Relaxed structures from a DFT study of the etch step (*O)3Si(OH) + HF(g) → (*O)2SiF(OH) + *OH (HF breaking the Si-O back bond, with a neighbouring group of the surface as the proton's relay) on amorphous SiO2 with 1.4 free OH per nm²

They can include metastable forms, forms that only their symmetry keeps from distorting, and reference structures, such as a clean host or a free molecule. Many lattices were held, and may come from another functional. Learned potentials proposed many of the starting structures, and made any amorphous part.

A slab (1 F, 9 H, 58 O and 29 Si atoms), relaxed in r2SCAN+rVV10 with the first 34 atoms held:
97
Lattice="12.0481 0 0 -0.1842 12.0409 0 0 0 25" pbc="T T F"
H 6.495 8.504 6
H 1.397 2.37 6.221
H 5.891 4.253 6.189
H 11.44 11.547 6.235
O 0.269 11.591 6.618
O 0.771 2.226 6.933
O 8.161 3.645 7.092
H 10.633 4.226 7.212
Si 6.606 3.958 7.436
Si 6.571 8.685 7.449
Si 0.771 0.764 7.654
O 7.192 10.182 7.744
H 2.94 4.14 7.884
Si 9.444 3.98 8.027
O 5.941 2.668 8.148
O 7.549 7.546 8.092
O 5.076 8.57 8.086
O 2.237 0.405 8.21
O 6.488 5.182 8.481
O 9.145 0.083 8.704
O 11.695 0.874 8.784
O 9.067 5.368 8.81
O 3.884 10.753 8.875
O 9.703 2.679 8.951
Si 7.654 6.183 8.968
Si 7.948 10.878 9.001
Si 3.326 0.06 9.347
Si 10.2 1.178 9.301
Si 4.285 9.267 9.312
O 8.806 9.659 9.647
O 2.968 8.441 9.835
O 6.863 11.426 10.101
O 5.329 9.28 10.562
O 2.308 11.819 10.685
Si 2.975 4.293 9.353
O 3.067 5.886 9.518
Si 5.338 2.508 9.634
O 4.485 1.142 9.652
O 4.33 3.698 10.007
O 1.74 3.639 10.202
O 6.587 2.656 10.649
O 7.386 6.394 10.554
Si 2.862 7.04 10.601
O 10.471 1.084 10.871
O 1.405 6.798 11.272
Si 9.105 9.527 11.284
O 9.168 3.257 11.527
Si 7.738 2.518 11.748
O 4.095 7.119 11.666
O 10.516 10.171 11.744
Si 7.071 11.625 11.681
O 8.12 0.941 11.835
Si 1.371 3.323 11.763
O 9.018 7.986 11.759
Si 10.454 2.31 11.917
O 11.81 3.17 11.885
Si 7.745 7.009 12.009
Si 5.053 8.417 11.952
O 7.94 10.332 12.084
Si 2.026 0.292 12.162
O 2.093 1.934 12.23
O 6.449 7.849 12.53
O 0.311 11.913 12.498
O 5.788 11.938 12.635
O 1.795 4.629 12.673
Si 1.213 6.167 12.759
O 4.322 9.383 13.014
Si 11.331 10.764 13.026
O 8.072 5.882 13.14
O 7.23 2.968 13.19
O 10.193 1.629 13.339
O 11.75 6.108 13.349
O 2.825 11.636 13.254
O 0.226 9.564 13.574
O 1.95 7.31 13.681
Si 3.613 10.436 14.021
Si 9.336 0.539 14.237
O 10.275 11.369 14.157
Si 6.259 0.087 14.269
O 7.696 11.749 14.295
Si 1.203 8.58 14.419
Si 8.307 5.66 14.743
Si 7.527 2.64 14.753
F 8.722 8.906 14.776
O 2.481 9.554 14.871
O 4.859 11.173 14.859
O 6.242 1.583 14.989
Si 11.441 6.333 14.954
O 9.839 6.049 15.124
H 8.178 8.25 15.182
O 8.819 1.761 15.266
O 7.794 4.18 15.28
O 0.104 7.772 15.371
H 6.484 6.733 15.537
O 7.444 6.78 15.582
O 0.175 5.249 15.876
H 11.817 4.386 15.982

A slab (1 F, 9 H, 58 O and 29 Si atoms), relaxed in r2SCAN+rVV10 with the first 34 atoms held:
97
Lattice="12.0481 0 0 -0.1842 12.0409 0 0 0 25" pbc="T T F"
H 6.495 8.504 6
H 1.397 2.37 6.221
H 5.891 4.253 6.189
H 11.44 11.547 6.235
O 0.269 11.591 6.618
O 0.771 2.226 6.933
O 8.161 3.645 7.092
H 10.633 4.226 7.212
Si 6.606 3.958 7.436
Si 6.571 8.685 7.449
Si 0.771 0.764 7.654
O 7.192 10.182 7.744
H 2.94 4.14 7.884
Si 9.444 3.98 8.027
O 5.941 2.668 8.148
O 7.549 7.546 8.092
O 5.076 8.57 8.086
O 2.237 0.405 8.21
O 6.488 5.182 8.481
O 9.145 0.083 8.704
O 11.695 0.874 8.784
O 9.067 5.368 8.81
O 3.884 10.753 8.875
O 9.703 2.679 8.951
Si 7.654 6.183 8.968
Si 7.948 10.878 9.001
Si 3.326 0.06 9.347
Si 10.2 1.178 9.301
Si 4.285 9.267 9.312
O 8.806 9.659 9.647
O 2.968 8.441 9.835
O 6.863 11.426 10.101
O 5.329 9.28 10.562
O 2.308 11.819 10.685
Si 2.973 4.306 9.36
O 3.056 5.899 9.516
Si 5.333 2.509 9.63
O 4.482 1.144 9.651
O 4.335 3.706 10.004
O 1.746 3.675 10.235
O 7.366 6.405 10.546
O 6.59 2.627 10.643
Si 2.844 7.044 10.612
O 10.463 1.086 10.872
O 1.396 6.801 11.299
Si 9.125 9.509 11.281
O 9.158 3.244 11.549
Si 7.734 2.492 11.746
O 4.104 7.111 11.651
O 10.544 10.128 11.749
Si 7.081 11.601 11.678
Si 1.359 3.367 11.795
O 8.999 7.972 11.792
O 8.125 0.918 11.864
Si 10.46 2.308 11.927
O 11.797 3.186 11.882
Si 5.032 8.421 11.947
Si 7.7 7.014 12
O 7.967 10.322 12.086
Si 2.036 0.316 12.162
O 2.078 1.96 12.235
O 6.437 7.88 12.533
O 0.325 11.909 12.499
O 5.801 11.894 12.635
O 1.74 4.669 12.728
Si 1.228 6.246 12.832
O 4.301 9.41 12.976
Si 11.373 10.735 13.026
O 7.947 5.85 13.119
O 7.206 2.939 13.184
O 2.865 11.69 13.249
O 10.216 1.606 13.344
O 11.81 6.298 13.51
O 2.078 7.391 13.641
O 0.28 9.559 13.585
Si 3.633 10.465 14.004
O 10.269 11.329 14.137
Si 9.343 0.517 14.216
Si 6.271 0.024 14.264
O 7.709 11.697 14.317
Si 1.314 8.613 14.453
Si 8.409 5.345 14.581
Si 7.448 2.568 14.745
O 9.953 5.349 14.832
O 2.543 9.631 14.897
O 4.892 11.126 14.869
O 6.196 1.514 14.979
Si 11.334 6.56 15.096
O 8.78 1.746 15.231
O 7.578 4.12 15.297
F 10.075 7.691 15.328
O 0.389 7.835 15.501
O 7.859 6.716 15.588
H 8.721 7.286 15.639
H 11.42 4.776 16.349
O 11.891 5.612 16.314
H 7.528 6.501 16.471

A slab (1 F, 9 H, 58 O and 29 Si atoms), relaxed in r2SCAN+rVV10 with the first 34 atoms held:
97
Lattice="12.0481 0 0 -0.1842 12.0409 0 0 0 25" pbc="T T F"
H 6.495 8.504 6
H 1.397 2.37 6.221
H 5.891 4.253 6.189
H 11.44 11.547 6.235
O 0.269 11.591 6.618
O 0.771 2.226 6.933
O 8.161 3.645 7.092
H 10.633 4.226 7.212
Si 6.606 3.958 7.436
Si 6.571 8.685 7.449
Si 0.771 0.764 7.654
O 7.192 10.182 7.744
H 2.94 4.14 7.884
Si 9.444 3.98 8.027
O 5.941 2.668 8.148
O 7.549 7.546 8.092
O 5.076 8.57 8.086
O 2.237 0.405 8.21
O 6.488 5.182 8.481
O 9.145 0.083 8.704
O 11.695 0.874 8.784
O 9.067 5.368 8.81
O 3.884 10.753 8.875
O 9.703 2.679 8.951
Si 7.654 6.183 8.968
Si 7.948 10.878 9.001
Si 3.326 0.06 9.347
Si 10.2 1.178 9.301
Si 4.285 9.267 9.312
O 8.806 9.659 9.647
O 2.968 8.441 9.835
O 6.863 11.426 10.101
O 5.329 9.28 10.562
O 2.308 11.819 10.685
Si 2.974 4.309 9.361
O 3.057 5.902 9.524
O 4.482 1.144 9.65
Si 5.333 2.508 9.63
O 4.336 3.707 10.003
O 1.746 3.683 10.237
O 7.35 6.417 10.539
O 6.594 2.626 10.636
Si 2.841 7.046 10.619
O 10.467 1.089 10.871
O 1.394 6.806 11.309
Si 9.122 9.513 11.282
O 9.158 3.247 11.545
Si 7.736 2.492 11.742
O 4.105 7.118 11.656
Si 7.08 11.607 11.678
Si 1.357 3.376 11.797
O 8.992 7.973 11.793
O 10.539 10.13 11.755
O 8.132 0.919 11.857
Si 10.462 2.313 11.925
O 11.796 3.196 11.877
Si 5.033 8.426 11.949
Si 7.698 7.007 11.993
O 7.958 10.319 12.086
Si 2.035 0.322 12.16
O 2.075 1.966 12.232
O 0.325 11.914 12.497
O 6.436 7.872 12.558
O 5.803 11.907 12.636
O 1.734 4.675 12.735
Si 1.223 6.253 12.847
O 4.317 9.417 12.985
Si 11.372 10.742 13.029
O 7.936 5.83 13.095
O 7.197 2.934 13.175
O 2.87 11.699 13.244
O 10.221 1.612 13.341
O 11.81 6.305 13.535
O 2.08 7.401 13.647
O 0.285 9.568 13.583
Si 3.639 10.48 14.003
O 10.267 11.337 14.137
Si 9.343 0.53 14.218
Si 6.274 0.044 14.267
O 7.709 11.707 14.316
Si 1.319 8.628 14.457
Si 8.392 5.382 14.588
Si 7.447 2.588 14.741
O 9.927 5.418 14.873
O 2.551 9.645 14.894
O 4.899 11.138 14.868
O 6.197 1.53 14.981
Si 11.325 6.6 15.12
O 8.778 1.763 15.221
H 7.111 7.315 15.184
O 7.574 4.142 15.277
F 10.087 7.763 15.304
O 7.858 6.799 15.527
H 8.727 7.37 15.539
O 0.398 7.861 15.511
H 11.368 4.848 16.428
O 11.868 5.665 16.351

A slab (1 F, 9 H, 58 O and 29 Si atoms), relaxed in r2SCAN+rVV10 with the first 34 atoms held:
97
Lattice="12.0481 0 0 -0.1842 12.0409 0 0 0 25" pbc="T T F"
H 6.495 8.504 6
H 1.397 2.37 6.221
H 5.891 4.253 6.189
H 11.44 11.547 6.235
O 0.269 11.591 6.618
O 0.771 2.226 6.933
O 8.161 3.645 7.092
H 10.633 4.226 7.212
Si 6.606 3.958 7.436
Si 6.571 8.685 7.449
Si 0.771 0.764 7.654
O 7.192 10.182 7.744
H 2.94 4.14 7.884
Si 9.444 3.98 8.027
O 5.941 2.668 8.148
O 7.549 7.546 8.092
O 5.076 8.57 8.086
O 2.237 0.405 8.21
O 6.488 5.182 8.481
O 9.145 0.083 8.704
O 11.695 0.874 8.784
O 9.067 5.368 8.81
O 3.884 10.753 8.875
O 9.703 2.679 8.951
Si 7.654 6.183 8.968
Si 7.948 10.878 9.001
Si 3.326 0.06 9.347
Si 10.2 1.178 9.301
Si 4.285 9.267 9.312
O 8.806 9.659 9.647
O 2.968 8.441 9.835
O 6.863 11.426 10.101
O 5.329 9.28 10.562
O 2.308 11.819 10.685
Si 3.049 4.291 9.369
O 3.126 5.887 9.527
O 4.474 1.136 9.639
Si 5.371 2.46 9.628
O 4.416 3.691 10.031
O 1.819 3.67 10.238
O 6.698 2.369 10.549
O 7.324 6.389 10.543
Si 2.86 7.035 10.605
O 10.386 1.071 10.88
O 1.401 6.788 11.268
Si 9.129 9.446 11.258
O 9.114 3.195 11.622
O 10.579 10.03 11.648
O 11.777 3.207 11.749
O 4.103 7.101 11.672
O 8.972 7.91 11.749
Si 7.071 11.534 11.699
Si 7.698 2.45 11.788
Si 1.342 3.36 11.77
Si 10.468 2.3 11.944
Si 5.008 8.443 11.946
Si 7.651 6.991 12.011
O 7.995 10.283 12.073
Si 1.995 0.306 12.152
O 8.139 0.854 12.157
O 2.028 1.951 12.239
O 0.282 11.885 12.425
O 6.423 7.939 12.519
O 5.756 11.778 12.603
O 1.677 4.666 12.724
Si 1.169 6.237 12.791
O 4.187 9.392 12.938
Si 11.297 10.733 12.939
O 6.892 3.004 13.035
O 7.778 5.852 13.169
O 2.8 11.681 13.259
O 10.351 1.611 13.366
O 11.718 6.3 13.42
O 1.976 7.382 13.645
O 0.224 9.587 13.571
H 5.019 6.043 13.669
O 10.089 11.31 13.905
Si 9.171 0.549 13.963
Si 3.573 10.451 13.995
Si 6.022 11.978 14.254
F 9.94 7.915 14.434
Si 1.269 8.659 14.415
O 7.615 11.612 14.382
O 5.45 5.931 14.52
Si 7.156 2.596 14.603
Si 7.022 5.568 14.625
O 5.997 1.454 14.839
Si 11.154 6.96 14.82
O 8.559 1.837 14.867
O 2.488 9.622 14.902
O 4.832 11.044 14.863
O 7.146 4.061 15.271
O 0.285 7.894 15.473
H 7.915 7.382 15.578
O 10.63 5.848 15.84
O 7.791 6.446 15.765
H 9.678 5.856 16.034

A slab (1 F, 9 H, 58 O and 29 Si atoms), relaxed in r2SCAN+rVV10 with the first 34 atoms held:
97
Lattice="12.0481 0 0 -0.1842 12.0409 0 0 0 25" pbc="T T F"
H 6.495 8.504 6
H 1.397 2.37 6.221
H 5.891 4.253 6.189
H 11.44 11.547 6.235
O 0.269 11.591 6.618
O 0.771 2.226 6.933
O 8.161 3.645 7.092
H 10.633 4.226 7.212
Si 6.606 3.958 7.436
Si 6.571 8.685 7.449
Si 0.771 0.764 7.654
O 7.192 10.182 7.744
H 2.94 4.14 7.884
Si 9.444 3.98 8.027
O 5.941 2.668 8.148
O 7.549 7.546 8.092
O 5.076 8.57 8.086
O 2.237 0.405 8.21
O 6.488 5.182 8.481
O 9.145 0.083 8.704
O 11.695 0.874 8.784
O 9.067 5.368 8.81
O 3.884 10.753 8.875
O 9.703 2.679 8.951
Si 7.654 6.183 8.968
Si 7.948 10.878 9.001
Si 3.326 0.06 9.347
Si 10.2 1.178 9.301
Si 4.285 9.267 9.312
O 8.806 9.659 9.647
O 2.968 8.441 9.835
O 6.863 11.426 10.101
O 5.329 9.28 10.562
O 2.308 11.819 10.685
Si 2.976 4.293 9.353
O 3.067 5.886 9.519
Si 5.338 2.507 9.634
O 4.485 1.142 9.652
O 4.331 3.698 10.006
O 1.741 3.64 10.202
O 6.587 2.654 10.649
O 7.386 6.395 10.554
Si 2.862 7.04 10.602
O 10.47 1.084 10.871
O 1.405 6.799 11.272
Si 9.104 9.528 11.284
O 9.168 3.257 11.527
Si 7.738 2.518 11.749
O 4.095 7.12 11.667
O 10.515 10.173 11.742
Si 7.071 11.625 11.681
O 8.12 0.941 11.837
Si 1.371 3.324 11.763
O 9.018 7.987 11.76
Si 10.454 2.31 11.916
O 11.81 3.17 11.883
Si 7.745 7.01 12.008
Si 5.053 8.417 11.953
O 7.939 10.331 12.084
Si 2.025 0.292 12.161
O 2.092 1.934 12.23
O 6.449 7.848 12.531
O 0.31 11.914 12.497
O 5.787 11.938 12.634
O 1.792 4.63 12.673
Si 1.211 6.168 12.759
O 4.324 9.382 13.016
Si 11.33 10.765 13.024
O 8.073 5.88 13.137
O 7.229 2.969 13.19
O 10.194 1.631 13.34
O 11.747 6.11 13.347
O 2.824 11.636 13.254
O 0.224 9.564 13.572
O 1.948 7.31 13.682
Si 3.612 10.436 14.021
Si 9.335 0.54 14.235
O 10.274 11.37 14.154
Si 6.258 0.087 14.269
O 7.694 11.75 14.294
Si 1.201 8.58 14.418
Si 8.306 5.661 14.74
Si 7.525 2.641 14.753
F 8.726 8.914 14.791
O 2.479 9.554 14.87
O 4.857 11.174 14.859
O 6.24 1.584 14.988
Si 11.438 6.336 14.952
O 9.836 6.053 15.125
H 8.183 8.252 15.189
O 8.818 1.762 15.265
O 7.795 4.181 15.279
O 0.101 7.774 15.37
H 6.478 6.757 15.488
O 7.436 6.782 15.571
O 0.173 5.251 15.872
H 11.814 4.388 15.98

A slab (1 F, 9 H, 58 O and 29 Si atoms), relaxed in r2SCAN+rVV10 with the first 34 atoms held:
97
Lattice="12.0481 0 0 -0.1842 12.0409 0 0 0 25" pbc="T T F"
H 6.495 8.504 6
H 1.397 2.37 6.221
H 5.891 4.253 6.189
H 11.44 11.547 6.235
O 0.269 11.591 6.618
O 0.771 2.226 6.933
O 8.161 3.645 7.092
H 10.633 4.226 7.212
Si 6.606 3.958 7.436
Si 6.571 8.685 7.449
Si 0.771 0.764 7.654
O 7.192 10.182 7.744
H 2.94 4.14 7.884
Si 9.444 3.98 8.027
O 5.941 2.668 8.148
O 7.549 7.546 8.092
O 5.076 8.57 8.086
O 2.237 0.405 8.21
O 6.488 5.182 8.481
O 9.145 0.083 8.704
O 11.695 0.874 8.784
O 9.067 5.368 8.81
O 3.884 10.753 8.875
O 9.703 2.679 8.951
Si 7.654 6.183 8.968
Si 7.948 10.878 9.001
Si 3.326 0.06 9.347
Si 10.2 1.178 9.301
Si 4.285 9.267 9.312
O 8.806 9.659 9.647
O 2.968 8.441 9.835
O 6.863 11.426 10.101
O 5.329 9.28 10.562
O 2.308 11.819 10.685
Si 2.975 4.293 9.353
O 3.067 5.886 9.517
Si 5.338 2.508 9.634
O 4.485 1.142 9.652
O 4.33 3.698 10.007
O 1.741 3.638 10.201
O 7.393 6.393 10.556
Si 2.864 7.04 10.601
O 6.585 2.655 10.653
O 10.466 1.08 10.871
O 1.406 6.797 11.27
Si 9.108 9.528 11.281
O 9.168 3.255 11.531
O 4.097 7.117 11.664
O 10.522 10.172 11.734
Si 7.071 11.623 11.681
O 8.116 0.941 11.843
Si 7.736 2.518 11.752
Si 1.371 3.321 11.762
O 9.024 7.988 11.762
Si 10.454 2.306 11.918
O 11.81 3.165 11.884
Si 7.745 7.016 12.01
Si 5.053 8.416 11.952
O 7.948 10.336 12.084
Si 2.027 0.291 12.162
O 2.094 1.933 12.231
O 6.454 7.862 12.52
O 0.311 11.914 12.498
O 5.786 11.929 12.635
O 1.791 4.626 12.673
Si 1.211 6.165 12.755
O 4.312 9.383 13.008
Si 11.332 10.762 13.018
O 8.079 5.898 13.148
O 7.235 2.972 13.197
O 10.194 1.623 13.341
O 11.744 6.107 13.338
O 2.822 11.636 13.257
O 0.223 9.559 13.567
O 1.945 7.305 13.681
Si 3.608 10.43 14.02
Si 9.334 0.529 14.232
O 10.271 11.357 14.15
Si 6.256 0.076 14.269
O 7.694 11.742 14.295
Si 1.198 8.575 14.415
Si 8.295 5.648 14.742
Si 7.528 2.628 14.757
Si 11.434 6.329 14.942
F 8.565 8.91 14.856
O 2.473 9.552 14.871
O 4.854 11.168 14.861
O 6.242 1.574 14.989
O 9.834 6.038 15.119
H 8.005 8.252 15.232
O 8.821 1.749 15.269
O 7.803 4.164 15.298
O 0.092 7.769 15.364
O 7.344 6.728 15.531
H 11.839 4.368 15.929
O 0.175 5.246 15.861
H 6.829 6.428 16.283

A slab (1 F, 9 H, 58 O and 29 Si atoms), relaxed in r2SCAN+rVV10 with the first 34 atoms held:
97
Lattice="12.0481 0 0 -0.1842 12.0409 0 0 0 25" pbc="T T F"
H 6.495 8.504 6
H 1.397 2.37 6.221
H 5.891 4.253 6.189
H 11.44 11.547 6.235
O 0.269 11.591 6.618
O 0.771 2.226 6.933
O 8.161 3.645 7.092
H 10.633 4.226 7.212
Si 6.606 3.958 7.436
Si 6.571 8.685 7.449
Si 0.771 0.764 7.654
O 7.192 10.182 7.744
H 2.94 4.14 7.884
Si 9.444 3.98 8.027
O 5.941 2.668 8.148
O 7.549 7.546 8.092
O 5.076 8.57 8.086
O 2.237 0.405 8.21
O 6.488 5.182 8.481
O 9.145 0.083 8.704
O 11.695 0.874 8.784
O 9.067 5.368 8.81
O 3.884 10.753 8.875
O 9.703 2.679 8.951
Si 7.654 6.183 8.968
Si 7.948 10.878 9.001
Si 3.326 0.06 9.347
Si 10.2 1.178 9.301
Si 4.285 9.267 9.312
O 8.806 9.659 9.647
O 2.968 8.441 9.835
O 6.863 11.426 10.101
O 5.329 9.28 10.562
O 2.308 11.819 10.685
Si 2.975 4.293 9.353
O 3.067 5.886 9.518
Si 5.338 2.507 9.633
O 4.485 1.142 9.652
O 4.33 3.698 10.007
O 1.74 3.64 10.201
O 6.587 2.654 10.649
O 7.388 6.395 10.555
Si 2.862 7.04 10.601
O 10.469 1.084 10.871
O 1.405 6.799 11.271
Si 9.105 9.528 11.284
O 9.167 3.257 11.528
Si 7.737 2.517 11.749
O 4.096 7.119 11.666
O 10.515 10.174 11.74
Si 7.071 11.625 11.681
O 8.12 0.941 11.838
Si 1.37 3.324 11.762
O 9.019 7.987 11.763
Si 10.454 2.311 11.917
O 11.809 3.171 11.883
Si 7.744 7.01 12.01
Si 5.052 8.417 11.952
O 7.939 10.331 12.085
Si 2.025 0.293 12.161
O 2.092 1.935 12.229
O 6.448 7.85 12.531
O 0.31 11.916 12.496
O 5.787 11.937 12.634
O 1.793 4.63 12.673
Si 1.211 6.169 12.758
O 4.32 9.384 13.013
Si 11.33 10.766 13.022
O 8.071 5.884 13.142
O 7.228 2.969 13.19
O 10.193 1.632 13.34
O 11.747 6.112 13.346
O 2.824 11.638 13.254
O 0.225 9.565 13.569
O 1.948 7.311 13.681
Si 3.611 10.437 14.02
Si 9.334 0.539 14.235
O 10.273 11.369 14.152
Si 6.258 0.086 14.268
O 7.694 11.749 14.294
Si 1.201 8.582 14.417
Si 8.307 5.661 14.745
Si 7.525 2.64 14.753
F 8.74 8.92 14.844
O 2.478 9.556 14.869
O 4.857 11.174 14.859
O 6.24 1.583 14.988
Si 11.44 6.337 14.951
O 9.839 6.051 15.125
H 8.189 8.256 15.226
O 8.817 1.761 15.266
O 7.795 4.18 15.28
O 0.101 7.776 15.369
H 6.484 6.73 15.549
O 7.443 6.778 15.587
O 0.177 5.254 15.87
H 11.824 4.387 15.969

A slab (1 F, 9 H, 58 O and 29 Si atoms), relaxed in r2SCAN+rVV10 with the first 34 atoms held:
97
Lattice="12.0481 0 0 -0.1842 12.0409 0 0 0 25" pbc="T T F"
H 6.495 8.504 6
H 1.397 2.37 6.221
H 5.891 4.253 6.189
H 11.44 11.547 6.235
O 0.269 11.591 6.618
O 0.771 2.226 6.933
O 8.161 3.645 7.092
H 10.633 4.226 7.212
Si 6.606 3.958 7.436
Si 6.571 8.685 7.449
Si 0.771 0.764 7.654
O 7.192 10.182 7.744
H 2.94 4.14 7.884
Si 9.444 3.98 8.027
O 5.941 2.668 8.148
O 7.549 7.546 8.092
O 5.076 8.57 8.086
O 2.237 0.405 8.21
O 6.488 5.182 8.481
O 9.145 0.083 8.704
O 11.695 0.874 8.784
O 9.067 5.368 8.81
O 3.884 10.753 8.875
O 9.703 2.679 8.951
Si 7.654 6.183 8.968
Si 7.948 10.878 9.001
Si 3.326 0.06 9.347
Si 10.2 1.178 9.301
Si 4.285 9.267 9.312
O 8.806 9.659 9.647
O 2.968 8.441 9.835
O 6.863 11.426 10.101
O 5.329 9.28 10.562
O 2.308 11.819 10.685
Si 3.049 4.292 9.369
O 3.125 5.887 9.529
O 4.474 1.136 9.638
Si 5.371 2.46 9.628
O 4.417 3.691 10.031
O 1.818 3.67 10.238
O 7.322 6.391 10.541
O 6.696 2.368 10.551
Si 2.86 7.036 10.606
O 10.385 1.07 10.88
O 1.4 6.79 11.268
Si 9.13 9.446 11.257
O 9.114 3.194 11.62
O 10.579 10.032 11.646
O 11.776 3.206 11.748
O 4.103 7.102 11.673
O 8.973 7.91 11.745
Si 7.07 11.533 11.7
Si 7.697 2.449 11.789
Si 1.341 3.36 11.77
Si 10.468 2.3 11.943
Si 5.009 8.444 11.946
Si 7.654 6.991 12.009
O 7.995 10.282 12.073
Si 1.995 0.307 12.152
O 8.139 0.853 12.159
O 2.029 1.952 12.239
O 0.281 11.888 12.422
O 6.423 7.937 12.52
O 5.755 11.777 12.604
O 1.673 4.668 12.724
Si 1.166 6.238 12.791
O 4.187 9.392 12.938
Si 11.297 10.736 12.937
O 6.895 3.003 13.039
O 7.784 5.85 13.161
O 2.799 11.681 13.259
O 10.349 1.613 13.367
O 11.713 6.303 13.414
H 5.023 5.997 13.586
O 1.972 7.383 13.647
O 0.226 9.591 13.568
O 10.089 11.31 13.902
Si 9.171 0.548 13.963
Si 3.571 10.451 13.996
Si 6.022 11.976 14.256
O 5.423 5.857 14.449
F 9.935 7.933 14.413
Si 1.265 8.66 14.416
O 7.614 11.61 14.382
Si 7.159 2.594 14.607
Si 7.004 5.556 14.603
O 5.998 1.452 14.841
Si 11.139 6.97 14.808
O 8.56 1.833 14.872
O 2.487 9.621 14.903
O 4.831 11.042 14.864
O 7.154 4.061 15.273
O 0.273 7.896 15.468
H 7.83 7.405 15.551
O 7.729 6.467 15.746
O 10.595 5.859 15.82
H 9.645 5.887 16.021

A slab (1 F, 9 H, 58 O and 29 Si atoms), relaxed in r2SCAN+rVV10 with the first 34 atoms held:
97
Lattice="12.0481 0 0 -0.1842 12.0409 0 0 0 25" pbc="T T F"
H 6.495 8.504 6
H 1.397 2.37 6.221
H 5.891 4.253 6.189
H 11.44 11.547 6.235
O 0.269 11.591 6.618
O 0.771 2.226 6.933
O 8.161 3.645 7.092
H 10.633 4.226 7.212
Si 6.606 3.958 7.436
Si 6.571 8.685 7.449
Si 0.771 0.764 7.654
O 7.192 10.182 7.744
H 2.94 4.14 7.884
Si 9.444 3.98 8.027
O 5.941 2.668 8.148
O 7.549 7.546 8.092
O 5.076 8.57 8.086
O 2.237 0.405 8.21
O 6.488 5.182 8.481
O 9.145 0.083 8.704
O 11.695 0.874 8.784
O 9.067 5.368 8.81
O 3.884 10.753 8.875
O 9.703 2.679 8.951
Si 7.654 6.183 8.968
Si 7.948 10.878 9.001
Si 3.326 0.06 9.347
Si 10.2 1.178 9.301
Si 4.285 9.267 9.312
O 8.806 9.659 9.647
O 2.968 8.441 9.835
O 6.863 11.426 10.101
O 5.329 9.28 10.562
O 2.308 11.819 10.685
Si 3.052 4.292 9.367
O 3.117 5.887 9.513
O 4.473 1.137 9.64
Si 5.371 2.46 9.627
O 4.419 3.693 10.03
O 1.824 3.668 10.241
O 6.7 2.358 10.547
O 7.336 6.384 10.547
Si 2.867 7.033 10.598
O 10.385 1.073 10.881
O 1.407 6.783 11.265
Si 9.135 9.445 11.256
O 9.117 3.197 11.619
O 10.586 10.029 11.643
O 11.783 3.208 11.75
O 4.108 7.098 11.651
Si 7.073 11.53 11.698
Si 7.7 2.453 11.783
Si 1.349 3.36 11.771
O 8.981 7.911 11.752
Si 10.473 2.304 11.942
Si 5.01 8.425 11.946
Si 7.651 6.999 12.012
O 8.01 10.292 12.074
Si 2 0.306 12.152
O 8.141 0.856 12.168
O 2.032 1.95 12.244
O 0.287 11.884 12.428
O 6.442 7.965 12.506
O 5.759 11.775 12.602
O 1.684 4.662 12.731
Si 1.186 6.236 12.787
O 4.189 9.384 12.936
Si 11.296 10.736 12.936
O 6.893 3.015 13.027
O 7.79 5.875 13.188
O 2.806 11.68 13.258
O 10.352 1.622 13.368
O 11.737 6.296 13.427
O 1.984 7.387 13.644
O 0.215 9.588 13.581
Si 9.165 0.558 13.949
O 10.084 11.318 13.893
Si 3.58 10.446 13.986
Si 6.022 11.974 14.252
Si 1.274 8.664 14.411
O 7.614 11.619 14.39
O 5.532 6.057 14.47
F 9.95 7.869 14.48
Si 7.142 2.597 14.59
Si 7.072 5.583 14.647
O 5.985 1.455 14.828
Si 11.192 6.937 14.84
O 8.549 1.85 14.856
O 2.493 9.626 14.901
O 4.835 11.038 14.863
H 4.9 5.8 15.146
O 7.093 4.06 15.273
O 0.309 7.892 15.483
H 8.138 7.307 15.57
O 7.913 6.396 15.789
O 10.717 5.813 15.874
H 9.764 5.775 16.056
